Relaxed point defects in SiP2 (Pnma)

Each is one defect in a periodic cell, named by the atoms that it adds and removes. Nearby atoms may have rearranged, and its site needn't be the most stable one. Unless it was free, the lattice is the bulk crystal's, which may come from another functional.

One Si vacancy (P48Si23, charge +2), loosely relaxed in r2SCAN+rVV10:
71
Lattice="10.1665 0 0 0 10.3056 0 0 0 14.132" pbc="T T T"
P 2.069 2.473 0.688
P 2.049 5.948 0.789
P 2.076 9.373 0.769
P 0.815 4.177 1.442
P 0.887 0.776 1.592
P 0.817 7.676 1.567
P 5.097 0.821 1.77
P 5.033 4.283 1.779
P 4.975 7.611 1.858
Si 3.736 2.523 2.228
Si 3.743 9.393 2.326
Si 3.613 5.889 2.426
P 8.078 2.664 2.847
P 8 5.988 2.899
P 7.979 9.531 2.891
Si 6.662 7.752 3.312
Si 6.663 0.966 3.395
Si 6.603 4.263 3.392
Si 1.24 3.986 3.699
Si 1.574 0.768 3.819
Si 1.383 7.668 3.816
P 2.865 2.526 4.3
P 2.47 5.803 4.428
P 2.841 9.315 4.392
P 9.366 3.086 4.685
Si 8.408 6.488 5.028
Si 8.817 9.683 4.975
P 0.008 1.142 5.393
P 10.07 7.884 5.538
P 5.831 0.845 5.562
P 5.744 4.349 5.56
P 6.23 7.758 5.602
P 7.154 9.594 6.513
P 7.012 5.89 6.615
P 6.379 2.609 6.818
P 3.104 0.831 7.651
P 3.093 4.359 7.666
P 3.143 7.753 7.723
P 4.261 2.597 8.42
P 0.08 2.623 8.625
P 0.119 6.032 8.636
P 4.293 6.039 8.595
P 4.311 9.472 8.591
P 0.111 9.496 8.652
Si 1.415 0.921 9.186
Si 1.417 4.306 9.21
Si 1.418 7.766 9.202
P 7.326 0.905 9.795
P 7.328 4.334 9.79
P 7.343 7.772 9.771
Si 8.697 2.62 10.273
Si 8.706 6.052 10.257
Si 8.701 9.495 10.268
Si 3.699 2.612 10.813
Si 3.624 6.057 10.826
Si 3.626 9.477 10.816
P 2.295 0.923 11.26
P 2.302 4.3 11.28
P 2.245 7.766 11.297
Si 6.512 0.892 11.896
Si 6.507 4.354 11.888
Si 6.505 7.773 11.871
P 5.184 6.062 12.45
P 5.184 9.483 12.446
P 5.212 2.621 12.451
P 9.408 2.627 12.481
P 9.415 6.057 12.471
P 9.413 9.498 12.478
P 8.234 4.346 13.342
P 8.236 7.771 13.333
P 8.241 0.904 13.353

One Si vacancy (P48Si23, charge -2), loosely relaxed in r2SCAN+rVV10:
71
Lattice="10.1665 0 0 0 10.3056 0 0 0 14.132" pbc="T T T"
P 2.142 2.55 0.73
P 2.157 5.972 0.721
P 2.072 9.411 0.743
P 0.877 7.66 1.545
P 0.917 0.855 1.574
P 0.954 4.265 1.552
P 5.166 7.723 1.593
P 5.259 0.816 1.739
P 5.173 4.24 1.727
Si 3.89 2.453 2.162
Si 3.887 5.999 2.184
Si 3.885 9.49 2.151
P 8.35 9.322 2.528
P 8.083 5.792 2.774
Si 6.916 7.733 3.053
P 7.581 2.094 3.261
Si 6.639 4.165 3.431
Si 1.628 0.866 3.79
Si 1.659 4.28 3.765
Si 1.6 7.717 3.763
P 2.973 9.426 4.232
P 3.008 2.567 4.252
P 2.994 6.02 4.255
Si 8.958 9.455 4.62
Si 8.938 6.021 4.838
P 6.286 1.252 4.96
Si 8.915 2.595 5.02
P 6.064 7.864 5.206
P 0.075 0.824 5.411
P 0.109 4.316 5.399
P 0.059 7.751 5.4
P 5.994 4.442 5.639
P 7.18 9.691 5.979
P 7.202 6.224 6.275
P 7.182 2.71 6.489
P 2.983 0.855 7.814
P 2.969 4.29 7.815
P 2.971 7.731 7.808
P 4.143 2.577 8.688
P 10.091 2.572 8.737
P 4.136 6.014 8.679
P 10.088 6.011 8.734
P 4.155 9.444 8.677
P 10.075 9.449 8.741
Si 1.245 0.855 9.28
Si 1.241 4.295 9.288
Si 1.239 7.735 9.279
P 7.136 0.859 9.885
P 7.15 4.303 9.853
P 7.152 7.742 9.866
Si 8.509 2.58 10.345
Si 8.516 6.02 10.349
Si 8.514 9.458 10.371
Si 3.438 2.582 10.903
Si 3.43 6.015 10.892
Si 3.445 9.451 10.894
P 2.071 0.859 11.377
P 2.064 4.296 11.385
P 2.068 7.735 11.376
Si 6.324 0.869 11.995
Si 6.324 4.299 11.952
Si 6.318 7.741 11.963
P 5.001 2.591 12.527
P 9.228 2.585 12.545
P 5.004 6.013 12.502
P 4.997 9.454 12.53
P 9.227 6.017 12.557
P 9.218 9.46 12.582
P 8.059 4.293 13.418
P 8.051 7.725 13.429
P 8.059 0.881 13.46

One Si vacancy (P48Si23, charge -4), loosely relaxed in r2SCAN+rVV10:
71
Lattice="10.1665 0 0 0 10.3056 0 0 0 14.132" pbc="T T T"
P 2.109 2.572 0.819
P 2.114 6.014 0.813
P 2.124 9.452 0.815
P 0.935 0.846 1.674
P 5.155 0.856 1.711
P 0.932 4.292 1.666
P 5.142 4.3 1.701
P 0.939 7.73 1.659
P 5.153 7.73 1.684
Si 3.847 2.575 2.281
Si 3.844 6.004 2.276
Si 3.855 9.452 2.278
P 8.14 2.587 2.507
P 8.129 6.015 2.772
P 8.135 9.448 2.778
Si 6.878 0.961 3.203
Si 6.861 4.201 3.198
Si 6.781 7.733 3.249
Si 1.542 4.285 3.943
Si 1.651 7.73 3.888
Si 1.551 0.855 3.951
P 2.962 2.577 4.345
P 2.99 5.994 4.341
P 3.001 9.46 4.345
Si 9.009 5.926 4.864
Si 9.019 9.528 4.873
P 6.123 0.937 5.421
P 10.127 0.996 5.437
P 10.093 4.125 5.405
P 6.098 4.242 5.415
P 0.04 7.723 5.434
P 6.047 7.739 5.44
P 7.25 2.605 6.342
P 7.215 5.998 6.26
P 7.224 9.478 6.265
P 2.97 0.873 7.754
P 2.96 4.296 7.763
P 2.966 7.746 7.757
P 4.141 6.008 8.635
P 4.136 9.463 8.639
P 4.157 2.604 8.66
P 10.074 2.57 8.685
P 10.075 5.999 8.672
P 10.085 9.44 8.669
Si 1.234 0.856 9.222
Si 1.225 4.284 9.23
Si 1.229 7.721 9.226
P 7.167 0.851 9.835
P 7.133 4.273 9.827
P 7.143 7.72 9.812
Si 8.537 2.578 10.33
Si 8.52 5.999 10.307
Si 8.537 9.428 10.313
Si 3.432 2.572 10.839
Si 3.447 5.983 10.83
Si 3.426 9.44 10.838
P 2.047 0.845 11.327
P 2.05 4.286 11.331
P 2.064 7.706 11.319
Si 6.323 0.859 11.924
Si 6.322 4.291 11.925
Si 6.313 7.732 11.902
P 4.997 2.572 12.471
P 9.222 2.589 12.542
P 5.001 6.011 12.458
P 9.22 6.033 12.499
P 4.994 9.444 12.459
P 9.221 9.452 12.515
P 8.034 0.853 13.418
P 8.045 4.308 13.41
P 8.033 7.743 13.381

One Si vacancy (P48Si23, charge +1, atomic moments summing to 0.4 μB), loosely relaxed in r2SCAN+rVV10:
71
Lattice="10.1665 0 0 0 10.3056 0 0 0 14.132" pbc="T T T"
P 2.132 2.576 0.707
P 2.125 6.028 0.733
P 2.11 9.443 0.743
P 0.936 4.293 1.533
P 0.948 0.87 1.583
P 5.148 4.304 1.647
P 0.919 7.723 1.585
P 5.137 0.856 1.659
P 5.129 7.731 1.686
Si 3.827 2.59 2.211
Si 3.819 6.001 2.248
Si 3.818 9.455 2.242
P 8.142 5.936 2.724
P 8.082 2.55 2.839
P 8.145 9.474 2.768
Si 6.823 7.709 3.151
Si 6.7 0.821 3.271
Si 6.699 4.27 3.266
Si 1.643 0.901 3.798
Si 1.575 4.307 3.776
Si 1.614 7.729 3.8
P 2.981 2.625 4.304
P 2.952 6.008 4.329
P 2.96 9.458 4.335
P 8.982 2.783 4.825
Si 8.611 6.37 4.86
Si 8.955 9.541 4.878
P 0.041 1.032 5.384
P 6.319 7.657 5.432
P 6.022 0.827 5.485
P 5.986 4.2 5.482
P 0.06 7.768 5.467
P 7.258 2.533 6.263
P 7.262 9.457 6.374
P 7.183 5.835 6.455
P 3.01 0.888 7.806
P 2.995 4.321 7.809
P 3.018 7.76 7.808
P 4.187 2.611 8.656
P 10.131 2.617 8.711
P 4.188 6.036 8.654
P 10.132 6.039 8.717
P 4.196 9.482 8.659
P 10.132 9.484 8.723
Si 1.281 0.899 9.272
Si 1.279 4.327 9.288
Si 1.281 7.763 9.269
P 7.201 0.89 9.853
P 7.201 4.327 9.856
P 7.204 7.761 9.855
Si 8.566 2.61 10.338
Si 8.568 6.045 10.343
Si 8.568 9.482 10.346
Si 3.483 2.612 10.88
Si 3.485 6.046 10.878
Si 3.482 9.485 10.877
P 2.114 0.895 11.363
P 2.12 4.33 11.375
P 2.118 7.763 11.358
Si 6.364 0.895 11.946
Si 6.362 4.33 11.947
Si 6.361 7.765 11.944
P 5.048 2.61 12.5
P 5.047 6.046 12.5
P 5.047 9.481 12.499
P 9.278 2.614 12.554
P 9.277 6.05 12.558
P 9.275 9.484 12.563
P 8.096 0.897 13.412
P 8.098 4.328 13.408
P 8.093 7.761 13.409

One Si vacancy (P48Si23, charge -1, atomic moments summing to 0.5 μB), loosely relaxed in r2SCAN+rVV10:
71
Lattice="10.1665 0 0 0 10.3056 0 0 0 14.132" pbc="T T T"
P 2.156 2.537 0.746
P 2.09 5.974 0.736
P 2.082 9.419 0.745
P 0.939 0.854 1.597
P 0.955 4.236 1.59
P 0.902 7.704 1.602
P 5.146 7.707 1.572
P 5.267 0.798 1.715
P 5.158 4.237 1.697
Si 3.907 2.447 2.19
Si 3.859 5.992 2.185
Si 3.89 9.482 2.158
P 8.291 9.328 2.518
P 8.113 5.799 2.74
Si 6.857 7.682 3.062
P 7.601 2.095 3.267
Si 6.64 4.18 3.388
Si 1.655 0.872 3.807
Si 1.676 4.275 3.793
Si 1.649 7.726 3.799
P 3.032 2.568 4.282
P 3.019 6.011 4.274
P 3.01 9.441 4.253
Si 8.965 9.482 4.645
Si 8.94 6.016 4.823
P 6.278 1.261 4.964
Si 8.921 2.608 5.041
P 6.049 7.851 5.217
P 0.087 0.836 5.419
P 0.116 4.328 5.416
P 0.049 7.759 5.372
P 6.004 4.439 5.606
P 7.172 9.691 5.964
P 7.208 6.213 6.267
P 7.175 2.714 6.494
P 2.976 0.857 7.816
P 2.966 4.291 7.816
P 2.966 7.732 7.813
P 4.139 2.579 8.685
P 10.089 2.573 8.729
P 4.136 6.015 8.676
P 10.086 6.013 8.727
P 4.15 9.446 8.675
P 10.076 9.449 8.73
Si 1.238 0.856 9.28
Si 1.236 4.296 9.285
Si 1.233 7.735 9.282
P 7.138 0.861 9.875
P 7.15 4.302 9.852
P 7.149 7.739 9.858
Si 8.511 2.58 10.34
Si 8.514 6.02 10.342
Si 8.513 9.457 10.357
Si 3.436 2.582 10.901
Si 3.429 6.015 10.89
Si 3.441 9.451 10.893
P 2.069 0.859 11.375
P 2.063 4.296 11.381
P 2.068 7.735 11.376
Si 6.32 4.298 11.948
Si 6.32 0.869 11.979
Si 6.309 7.74 11.952
P 5.001 2.589 12.523
P 9.229 2.586 12.543
P 5.001 6.011 12.501
P 4.997 9.455 12.524
P 9.222 6.015 12.554
P 9.218 9.459 12.568
P 8.059 0.878 13.44
P 8.054 4.291 13.416
P 8.046 7.727 13.412

One Si vacancy (P48Si23, charge -3, atomic moments summing to 0.5 μB), loosely relaxed in r2SCAN+rVV10:
71
Lattice="10.1665 0 0 0 10.3056 0 0 0 14.132" pbc="T T T"
P 2.1 2.57 0.82
P 2.11 6.014 0.812
P 2.114 9.451 0.818
P 0.929 0.846 1.682
P 5.153 0.85 1.704
P 0.926 4.292 1.666
P 5.143 4.3 1.694
P 0.932 7.727 1.659
P 5.159 7.724 1.687
Si 3.848 2.571 2.269
Si 3.844 6.003 2.271
Si 3.854 9.446 2.271
P 8.145 2.582 2.505
P 8.132 6.011 2.778
P 8.136 9.457 2.795
Si 6.871 0.965 3.191
Si 6.864 4.195 3.18
Si 6.784 7.732 3.258
Si 1.553 4.28 3.939
Si 1.655 7.727 3.882
Si 1.566 0.858 3.953
P 2.979 2.577 4.339
P 2.994 5.991 4.338
P 3.006 9.455 4.338
Si 9.024 5.922 4.866
Si 9.032 9.53 4.886
P 6.123 0.917 5.411
P 10.124 4.131 5.421
P 6.113 4.243 5.403
P 0.047 7.721 5.429
P 6.053 7.733 5.45
P 0.002 0.981 5.473
P 7.272 2.589 6.288
P 7.234 5.994 6.265
P 7.235 9.47 6.275
P 2.961 0.858 7.746
P 2.958 4.283 7.748
P 2.959 7.725 7.761
P 4.141 2.577 8.641
P 4.129 6.003 8.627
P 4.128 9.449 8.627
P 10.063 2.576 8.691
P 10.07 6.006 8.672
P 10.069 9.446 8.672
Si 1.226 0.861 9.212
Si 1.227 4.291 9.218
Si 1.222 7.729 9.224
P 7.154 0.866 9.837
P 7.151 4.287 9.835
P 7.145 7.731 9.818
Si 8.526 2.58 10.34
Si 8.517 6.015 10.309
Si 8.519 9.447 10.314
Si 3.429 2.58 10.836
Si 3.427 6.012 10.835
Si 3.423 9.452 10.836
P 2.054 0.86 11.316
P 2.056 4.298 11.321
P 2.058 7.731 11.322
Si 6.32 0.863 11.932
Si 6.318 4.297 11.931
Si 6.313 7.733 11.912
P 4.99 2.577 12.47
P 4.99 6.015 12.461
P 9.213 6.026 12.517
P 4.99 9.448 12.459
P 9.21 9.446 12.522
P 9.204 2.582 12.567
P 8.035 0.847 13.424
P 8.037 4.313 13.421
P 8.038 7.733 13.389

One P vacancy (P47Si24, charge -1), relaxed in r2SCAN+rVV10:
71
Lattice="10.1665 0 0 0 10.3056 0 0 0 14.132" pbc="T T T"
P 2.188 2.527 0.793
P 2.134 5.968 0.764
P 2.113 9.426 0.764
P 5.136 7.69 1.546
P 0.95 0.847 1.622
P 0.979 4.23 1.621
P 0.946 7.685 1.605
P 5.173 4.249 1.712
P 5.208 0.797 1.836
Si 3.864 5.984 2.228
Si 3.846 9.392 2.229
Si 3.88 2.534 2.308
P 8.237 9.361 2.508
P 8.152 5.854 2.72
P 8.022 2.444 2.972
Si 6.85 7.652 3.025
Si 6.814 0.563 3.419
Si 6.706 4.226 3.366
Si 1.627 0.864 3.849
Si 1.659 4.287 3.845
Si 1.619 7.726 3.839
P 3.011 6.019 4.321
P 2.993 9.434 4.316
P 3.01 2.564 4.373
Si 8.878 9.481 4.699
Si 8.915 6.018 4.848
Si 8.838 2.614 5.065
P 6.008 7.809 5.129
P 0.022 0.84 5.42
P 0.079 4.319 5.432
P -0.001 7.775 5.406
P 6.043 4.393 5.57
P 6.809 9.906 5.613
P 7.164 6.235 6.239
P 7.162 2.78 6.505
P 2.996 0.853 7.816
P 2.99 4.286 7.808
P 2.98 7.727 7.807
P 4.167 2.575 8.677
P 10.104 2.57 8.703
P 4.159 6.012 8.661
P 10.097 6.009 8.713
P 4.168 9.439 8.667
P 10.092 9.446 8.719
Si 1.251 0.858 9.272
Si 1.249 4.291 9.269
Si 1.244 7.728 9.272
P 7.155 0.853 9.829
P 7.145 4.297 9.825
P 7.159 7.734 9.836
Si 8.516 2.581 10.301
Si 8.519 6.008 10.317
Si 8.525 9.451 10.335
Si 3.446 2.58 10.885
Si 3.445 6.01 10.872
Si 3.448 9.448 10.878
P 2.082 0.857 11.368
P 2.077 4.296 11.368
P 2.081 7.729 11.366
Si 6.338 0.864 11.928
Si 6.343 4.296 11.931
Si 6.329 7.731 11.931
P 5.024 2.579 12.496
P 9.242 2.581 12.513
P 5.017 6.007 12.484
P 9.243 6.009 12.526
P 5.02 9.454 12.493
P 9.237 9.452 12.546
P 8.069 0.872 13.397
P 8.077 4.289 13.396
P 8.067 7.718 13.389

One P vacancy (P47Si24, charge -3), relaxed in r2SCAN+rVV10:
71
Lattice="10.1665 0 0 0 10.3056 0 0 0 14.132" pbc="T T T"
P 2.222 5.981 0.598
P 2.101 9.371 0.697
P 1.833 2.625 0.878
P 1.003 7.586 1.454
P 0.922 0.733 1.6
P 5.023 0.858 1.662
P 5.227 4.176 1.74
P 5.177 7.692 1.65
Si 3.862 5.932 2.098
Si 3.717 2.593 2.184
P 0.326 3.645 2.155
Si 3.807 9.378 2.155
P 8.043 5.923 2.766
P 7.966 9.675 2.76
Si 6.771 7.758 3.219
Si 6.497 1.128 3.341
Si 6.898 3.807 3.385
Si 1.608 7.658 3.694
Si 1.619 0.824 3.784
Si 1.566 4.199 3.9
P 2.973 5.954 4.198
P 2.96 9.372 4.241
P 3.011 2.516 4.326
Si 8.968 2.818 4.499
Si 8.926 6.023 4.811
Si 8.894 9.552 4.777
P 10.148 1.003 5.298
P 0.027 7.798 5.299
P 6.031 7.715 5.429
P 6.052 4.172 5.519
P 5.989 0.855 5.577
P 0.063 4.365 5.568
P 7.365 2.521 6.257
P 7.201 5.992 6.276
P 7.208 9.422 6.299
P 2.961 0.858 7.804
P 2.972 4.308 7.805
P 2.973 7.73 7.816
P 4.138 2.581 8.663
P 10.095 2.582 8.717
P 4.142 6.021 8.699
P 10.091 6.03 8.739
P 4.14 9.452 8.681
P 10.092 9.454 8.732
Si 1.24 0.868 9.286
Si 1.241 4.304 9.28
Si 1.249 7.743 9.297
P 7.145 0.869 9.84
P 7.15 4.31 9.841
P 7.147 7.739 9.86
Si 8.514 2.591 10.319
Si 8.515 9.46 10.342
Si 8.52 6.027 10.352
Si 3.432 2.592 10.877
Si 3.43 6.024 10.915
Si 3.436 9.454 10.898
P 2.071 0.871 11.381
P 2.058 4.299 11.38
P 2.062 7.744 11.399
Si 6.322 0.881 11.942
Si 6.327 4.313 11.945
Si 6.327 7.741 11.961
P 4.997 2.595 12.496
P 9.228 2.598 12.522
P 5.01 6.022 12.525
P 5.012 9.465 12.506
P 9.232 6.033 12.558
P 9.217 9.474 12.554
P 8.051 0.894 13.414
P 8.064 4.302 13.413
P 8.061 7.751 13.437

One interstitial Si atom (P48Si25, charge +2), loosely relaxed in r2SCAN+rVV10:
73
Lattice="10.1665 0 0 0 10.3056 0 0 0 14.132" pbc="T T T"
P 2.123 2.588 0.724
P 2.15 6.038 0.767
P 2.154 9.446 0.776
P 0.932 0.901 1.587
P 5.168 0.862 1.638
P 0.916 4.262 1.589
P 5.168 4.317 1.638
P 0.935 7.739 1.594
P 5.077 7.745 1.718
Si 3.853 2.59 2.194
Si 3.825 5.967 2.297
Si 3.828 9.514 2.305
P 8.154 5.995 2.734
P 8.155 9.49 2.732
P 8.122 2.59 2.76
Si 6.754 0.875 3.244
Si 6.755 4.302 3.245
Si 6.85 7.741 3.204
Si 1.637 0.891 3.81
Si 1.63 4.282 3.811
Si 1.64 7.739 3.827
P 3.03 2.59 4.29
P 2.98 6.011 4.356
P 2.981 9.47 4.362
Si 8.915 2.591 4.873
Si 8.934 6.017 4.858
Si 8.934 9.466 4.854
P 0.073 0.881 5.427
P 6.007 0.869 5.437
P 0.072 4.3 5.437
P 6.004 4.306 5.438
P 0.066 7.743 5.425
P 6.021 7.74 5.386
P 7.169 2.591 6.319
P 7.173 6.034 6.287
P 7.173 9.454 6.287
P 2.963 0.899 7.794
P 2.963 4.283 7.789
P 2.924 7.746 7.801
P 4.138 6.029 8.605
P 4.14 9.466 8.608
P 4.175 2.594 8.651
P 10.045 2.593 8.736
P 10.079 6.005 8.717
P 10.077 9.491 8.723
Si 1.235 0.897 9.273
Si 1.234 4.293 9.266
Si 1.19 7.749 9.263
P 7.215 7.748 9.774
P 7.102 0.869 9.927
P 7.102 4.323 9.929
Si 8.535 6.013 10.349
Si 8.483 2.596 10.375
Si 8.53 9.487 10.352
Si 3.424 6.016 10.793
Si 3.422 9.486 10.795
Si 3.469 2.599 10.872
P 2.088 0.889 11.369
P 2.086 4.308 11.361
P 2.11 7.75 11.362
Si 6.43 7.747 11.844
Si 6.358 0.93 12.063
Si 6.364 4.268 12.063
P 5.029 6.087 12.399
P 5.03 9.406 12.399
P 4.975 2.598 12.576
P 9.241 2.596 12.578
P 9.26 6.034 12.564
P 9.255 9.469 12.568
P 8.067 7.747 13.405
P 8.109 0.869 13.49
P 8.114 4.322 13.488
Si 3.795 7.753 13.754

One interstitial Si atom (P48Si25, charge +4), loosely relaxed in r2SCAN+rVV10:
73
Lattice="10.1665 0 0 0 10.3056 0 0 0 14.132" pbc="T T T"
P 1.954 2.579 0.631
P 1.954 6.001 0.626
P 2.245 9.447 0.648
Si 9.216 9.446 0.879
P 5.142 0.878 1.549
P 5.064 4.292 1.526
P 0.976 0.712 1.567
P 0.851 4.29 1.605
P 5.141 7.707 1.551
P 0.976 7.866 1.556
Si 3.75 2.56 2.092
Si 3.751 6.022 2.092
Si 3.91 9.446 2.193
P 8.109 2.58 2.692
P 8.102 6.014 2.698
P 7.969 9.445 2.854
Si 6.693 4.298 3.135
Si 6.658 0.96 3.197
Si 6.648 7.626 3.204
Si 1.605 4.294 3.798
Si 1.631 7.756 3.845
Si 1.632 0.835 3.854
P 2.989 2.575 4.216
P 2.986 6.021 4.21
P 3.03 9.449 4.281
Si 8.884 2.601 4.827
Si 8.886 5.994 4.831
Si 8.955 9.449 4.924
P 0.046 0.894 5.427
P 5.956 0.881 5.389
P 0.046 4.297 5.422
P 5.966 4.3 5.352
P 0.051 7.702 5.423
P 5.953 7.712 5.403
P 7.123 9.453 6.244
P 7.123 2.598 6.263
P 7.129 6.003 6.269
P 3.031 0.865 7.825
P 3.014 4.289 7.842
P 3.033 7.716 7.823
P 10.157 9.446 8.628
P 4.199 2.578 8.701
P 4.2 6.005 8.7
P 4.194 9.446 8.691
P 10.101 2.583 8.786
P 10.104 6.004 8.781
Si 1.277 0.865 9.264
Si 1.281 4.294 9.31
Si 1.279 7.723 9.262
P 7.201 0.886 9.974
P 7.227 4.29 9.974
P 7.199 7.702 9.964
Si 8.574 9.448 10.193
Si 8.6 5.999 10.449
Si 8.603 2.59 10.459
Si 3.467 2.571 10.908
Si 3.471 6.021 10.907
Si 3.438 9.45 10.885
P 2.076 0.856 11.377
P 2.115 4.297 11.41
P 2.081 7.734 11.373
Si 6.285 0.831 12.023
Si 6.348 4.298 12.037
Si 6.286 7.765 12.013
P 9.422 9.45 12.389
P 5.018 2.575 12.572
P 5.022 6.021 12.571
P 4.962 9.448 12.569
P 9.321 2.616 12.705
P 9.32 5.982 12.695
P 8.195 0.742 13.37
P 8.194 7.842 13.36
P 8.05 4.296 13.55

One interstitial Si atom (P48Si25, charge -2), relaxed in r2SCAN+rVV10:
73
Lattice="10.1665 0 0 0 10.3056 0 0 0 14.132" pbc="T T T"
P 2.136 6.025 0.624
P 2.086 2.578 0.653
P 2.087 9.441 0.669
P 0.888 4.334 1.419
P 0.908 0.854 1.528
P 5.124 0.857 1.456
P 0.896 7.698 1.469
P 5.184 4.278 1.678
P 5.185 7.744 1.675
Si 3.825 2.556 2.108
Si 3.853 6.012 2.134
Si 3.834 9.469 2.116
P 8.033 2.556 2.855
P 7.994 6.02 2.867
P 8.01 9.479 2.907
Si 6.561 0.89 3.31
Si 6.686 4.253 3.376
Si 6.67 7.763 3.388
Si 1.544 4.326 3.632
Si 1.613 0.848 3.749
Si 1.579 7.711 3.689
P 2.912 2.625 4.169
P 2.953 6.001 4.168
P 2.977 9.424 4.2
P 5.071 1.036 4.896
Si 8.89 2.495 4.945
Si 8.902 6.004 4.917
Si 8.908 9.486 4.975
P 0.086 4.283 5.301
P 0.149 0.85 5.437
P 0.097 7.713 5.352
P 6.015 4.223 5.607
P 6.013 7.762 5.628
Si 6.969 0.898 5.862
P 7.158 5.999 6.384
P 7.51 2.966 6.675
P 7.445 9.133 6.66
P 2.987 0.854 7.789
P 2.986 4.281 7.779
P 2.983 7.718 7.78
P 4.17 9.436 8.647
P 4.169 2.575 8.653
P 10.112 2.551 8.736
P 4.155 6.007 8.654
P 10.095 5.999 8.699
P 10.112 9.446 8.733
Si 1.275 0.848 9.284
Si 1.256 4.287 9.251
Si 1.255 7.715 9.252
P 7.161 7.716 9.843
P 7.163 0.849 9.867
P 7.161 4.284 9.851
Si 8.533 2.57 10.344
Si 8.532 6.004 10.327
Si 8.532 9.434 10.34
Si 3.466 2.574 10.862
Si 3.45 6.002 10.865
Si 3.467 9.426 10.855
P 2.081 4.281 11.348
P 2.082 7.72 11.348
P 2.114 0.844 11.363
Si 6.347 4.292 11.947
Si 6.347 7.715 11.942
Si 6.329 0.851 11.961
P 5.02 2.581 12.49
P 5.019 6.004 12.485
P 9.246 6.01 12.539
P 5.017 9.423 12.485
P 9.237 9.443 12.547
P 9.237 2.572 12.552
P 8.067 0.852 13.424
P 8.074 4.298 13.426
P 8.07 7.718 13.42

One interstitial Si atom (P48Si25, charge +1, atomic moments summing to 0.4 μB), loosely relaxed in r2SCAN+rVV10:
73
Lattice="10.1665 0 0 0 10.3056 0 0 0 14.132" pbc="T T T"
P 2.13 2.579 0.735
P 2.153 6.069 0.766
P 2.143 9.41 0.775
P 0.93 0.921 1.59
P 5.165 0.854 1.643
P 0.879 4.191 1.605
P 5.162 4.314 1.641
P 0.916 7.732 1.608
P 5.097 7.735 1.686
Si 3.858 2.583 2.198
Si 3.832 5.986 2.279
Si 3.835 9.483 2.277
P 8.134 6.004 2.748
P 8.141 9.484 2.749
P 8.098 2.59 2.759
Si 6.814 7.746 3.224
Si 6.739 0.87 3.255
Si 6.739 4.305 3.253
Si 1.64 0.895 3.795
Si 1.622 4.257 3.789
Si 1.639 7.735 3.828
P 3.037 2.585 4.294
P 2.97 5.999 4.336
P 2.985 9.465 4.339
Si 8.913 2.591 4.863
Si 8.936 6.017 4.858
Si 8.936 9.467 4.86
P 0.077 0.884 5.417
P 0.074 4.296 5.426
P 0.067 7.743 5.429
P 6.038 7.743 5.424
P 6.01 0.865 5.457
P 6.011 4.312 5.455
P 7.176 2.59 6.322
P 7.193 6.03 6.31
P 7.19 9.463 6.312
P 2.98 0.89 7.797
P 2.976 4.296 7.794
P 2.947 7.749 7.819
P 4.158 6.029 8.624
P 4.158 9.471 8.632
P 4.171 2.597 8.659
P 10.076 2.601 8.716
P 10.083 6.019 8.719
P 10.083 9.486 8.722
Si 1.245 0.894 9.266
Si 1.242 4.306 9.263
Si 1.203 7.752 9.271
P 7.184 7.754 9.822
P 7.141 0.887 9.888
P 7.138 4.32 9.897
Si 8.531 6.027 10.35
Si 8.528 9.487 10.347
Si 8.521 2.603 10.354
Si 3.445 6.009 10.813
Si 3.452 9.501 10.827
Si 3.463 2.602 10.877
P 2.086 0.89 11.363
P 2.082 4.314 11.361
P 2.146 7.753 11.379
Si 6.387 7.765 11.907
Si 6.356 0.92 12.001
Si 6.365 4.282 12.016
P 5.016 6.068 12.439
P 4.997 2.601 12.543
P 5.013 9.448 12.459
P 9.267 2.602 12.561
P 9.263 6.043 12.561
P 9.257 9.476 12.558
P 8.102 0.886 13.445
P 8.078 7.755 13.414
P 8.113 4.318 13.452
Si 3.587 7.695 13.693

One interstitial Si atom (P48Si25, charge +3, atomic moments summing to 0.6 μB), relaxed in r2SCAN+rVV10:
73
Lattice="10.1665 0 0 0 10.3056 0 0 0 14.132" pbc="T T T"
P 1.993 2.587 0.669
P 1.989 5.996 0.668
P 2.215 9.444 0.698
Si 9.221 9.441 0.891
P 0.981 0.765 1.602
P 5.14 0.876 1.584
P 0.852 4.288 1.611
P 5.093 4.291 1.564
P 5.14 7.707 1.585
P 0.977 7.817 1.605
Si 3.771 2.57 2.128
Si 3.77 6.01 2.127
Si 3.896 9.444 2.215
P 8.087 2.58 2.73
P 8.086 6.007 2.733
P 7.951 9.439 2.889
Si 6.648 0.95 3.24
Si 6.686 4.294 3.192
Si 6.639 7.626 3.247
Si 1.611 4.292 3.805
Si 1.649 0.844 3.859
Si 1.649 7.745 3.859
P 3.002 2.583 4.245
P 2.998 6.007 4.243
P 3.036 9.448 4.307
Si 8.891 2.593 4.849
Si 8.894 5.996 4.852
Si 8.953 9.445 4.942
P 0.056 0.888 5.433
P 5.964 0.877 5.444
P 0.052 4.294 5.427
P 5.979 4.296 5.415
P 0.06 7.703 5.436
P 5.963 7.707 5.456
P 7.147 2.59 6.304
P 7.153 6.002 6.309
P 7.137 9.449 6.29
P 3.023 0.865 7.816
P 3.012 4.291 7.827
P 3.025 7.72 7.814
P 10.149 9.449 8.629
P 4.193 2.581 8.686
P 4.196 6.008 8.683
P 10.111 6.008 8.748
P 4.19 9.449 8.678
P 10.11 2.585 8.752
Si 1.272 0.865 9.259
Si 1.279 4.297 9.294
Si 1.274 7.728 9.256
P 7.178 0.891 9.889
P 7.205 4.294 9.915
P 7.177 7.702 9.889
Si 8.544 9.451 10.183
Si 8.578 2.588 10.394
Si 8.577 6.006 10.389
Si 3.466 2.575 10.895
Si 3.469 6.022 10.892
Si 3.441 9.452 10.876
P 2.08 0.86 11.367
P 2.111 4.299 11.393
P 2.083 7.734 11.363
Si 6.299 0.842 11.961
Si 6.347 4.301 11.99
Si 6.298 7.756 11.959
P 9.375 9.455 12.359
P 5.027 2.576 12.542
P 5.027 6.021 12.542
P 4.986 9.451 12.531
P 9.304 2.612 12.63
P 9.306 5.989 12.623
P 8.169 0.771 13.329
P 8.172 7.821 13.322
P 8.059 4.298 13.486
